Relaxed point defects in MgAl4N4 (R-3m)

Each is one defect in a periodic cell, named by the atoms that it adds and removes. Nearby atoms may have rearranged, and its site needn't be the most stable one. Unless it was free, the lattice is the bulk crystal's, which may come from another functional.

One N vacancy (Al48Mg12N47), relaxed in r2SCAN:
107
Lattice="9.1375 5.2755 0 0 -10.551 0 3.0458 -14.0681 -12.2902" pbc="T T T"
Mg 3.046 -19.342 -12.287
Mg 9.137 -19.342 -12.287
Mg 3.047 -14.071 -12.288
Mg 6.092 -14.068 -12.287
N 4.566 -20.223 -10.883
N 3.042 -17.583 -10.876
N 6.09 -17.588 -10.882
N 9.139 -17.588 -10.876
N 4.566 -14.947 -10.876
N 7.615 -14.948 -10.883
N 10.657 -14.946 -10.886
N 3.043 -12.31 -10.88
N 6.087 -12.312 -10.884
N 9.134 -12.313 -10.889
N 7.61 -9.674 -10.885
N 10.659 -9.673 -10.878
Al 9.129 -10.556 -10.054
Al 3.043 -21.098 -10.049
Al 4.566 -18.466 -10.041
Al 7.613 -18.467 -10.041
Al 3.044 -15.828 -10.037
Al 6.094 -15.83 -10.05
Al 9.134 -15.828 -10.043
Al 4.566 -13.19 -10.04
Al 7.611 -13.19 -10.044
Al 10.656 -13.189 -10.041
Al 6.088 -10.551 -10.046
Al 10.658 -7.914 -10.035
N 9.121 -10.561 -8.254
N 4.561 -18.464 -8.236
N 3.04 -15.823 -8.225
N 6.092 -15.834 -8.248
N 9.133 -15.832 -8.237
N 4.557 -13.194 -8.231
N 7.602 -13.192 -8.241
N 10.653 -13.188 -8.236
N 6.081 -10.558 -8.242
N 3.037 -10.546 -8.248
N 7.612 -7.918 -8.236
N 10.661 -7.919 -8.224
Al 3.039 -17.59 -7.457
Al 4.577 -14.953 -7.484
Al 7.609 -14.946 -7.459
Al 3.044 -12.299 -7.482
Al 6.087 -12.31 -7.458
Al 9.127 -12.314 -7.459
Al 4.565 -9.675 -7.459
Al 7.605 -9.678 -7.46
Al 10.636 -9.686 -7.485
Al 6.087 -7.04 -7.459
Al 9.129 -7.036 -7.457
Al 10.651 -4.397 -7.459
Al 1.469 -14.98 -4.904
Al 3.052 -12.252 -4.889
Al 4.625 -4.423 -4.892
Al 6.097 -12.308 -4.829
Al 1.535 -9.666 -4.833
Al 4.574 -9.669 -4.835
Al 7.624 -9.676 -4.837
Al 3.054 -7.025 -4.826
Al 6.104 -7.029 -4.833
Al 9.151 -7.034 -4.826
Al 7.621 -4.396 -4.835
Al 9.14 -1.751 -4.836
N 1.543 -11.444 -4.046
N 4.566 -11.448 -4.046
N 3.054 -8.785 -4.049
N 6.101 -8.79 -4.049
N 9.167 -8.788 -4.045
N 7.627 -6.153 -4.048
N 1.542 -6.134 -4.045
N 4.569 -6.134 -4.046
N 6.077 -3.513 -4.047
N 9.146 -3.513 -4.048
N 7.62 -0.878 -4.046
Al 3.047 -3.515 -2.342
Al 1.534 -11.443 -2.237
Al 3.048 -8.794 -2.244
Al 6.096 -8.792 -2.244
Al 7.616 -6.152 -2.243
Al 1.534 -6.139 -2.237
Al 4.564 -6.139 -2.238
Al 6.079 -3.515 -2.239
Al 9.14 -3.516 -2.243
Al 4.564 -0.892 -2.238
Al 7.62 -0.877 -2.242
Al 9.157 1.759 -2.238
N 1.524 -9.673 -1.405
N 4.572 -9.673 -1.408
N 3.049 -7.036 -1.4
N 6.092 -7.033 -1.406
N 9.137 -7.031 -1.398
N 1.52 -4.398 -1.377
N 4.577 -4.398 -1.38
N 7.615 -4.393 -1.406
N 3.048 -1.751 -1.378
N 6.097 -1.756 -1.399
N 9.143 -1.758 -1.404
N 7.619 0.883 -1.405
Mg 1.524 -7.911 -0.001
Mg 4.567 -7.911 -0.004
Mg 3.046 -5.258 -0.008
Mg 1.537 -2.647 -0.007
Mg 4.555 -2.647 -0.009
Mg 7.611 -2.639 0
Mg 6.09 -0.002 0
Mg 7.619 2.636 -0.001
